Relaxed crystal structures

CdAl2Se4 (I-4), relaxed in HSEsol:
{"group": "I-4", "cell": {"a": 5.75, "c": 10.68}, "sites": [["Cd", "2a", 0, 0, 0], ["Al", "2b", 0, 0, 0.5], ["Al", "2c", 0, 0.5, 0.25], ["Se", "8g", 0.2287, 0.2351, 0.6375]]}

CdAlCl5 (I-4), relaxed in HSEsol:
{"group": "I-4", "cell": {"a": 8.28, "c": 5.018}, "sites": [["Cd", "2a", 0, 0, 0], ["Cl", "2b", 0, 0, 0.5], ["Al", "2c", 0, 0.5, 0.25], ["Cl", "8g", 0.0966, 0.3106, 0.0051]]}

LaCdAlS4 (I-4), relaxed in HSEsol:
{"group": "I-4", "cell": {"a": 6.576, "c": 7.271}, "sites": [["La", "2a", 0, 0, 0], ["Al", "2b", 0, 0, 0.5], ["Cd", "2c", 0, 0.5, 0.25], ["S", "8g", 0.2085, 0.1901, 0.3276]]}
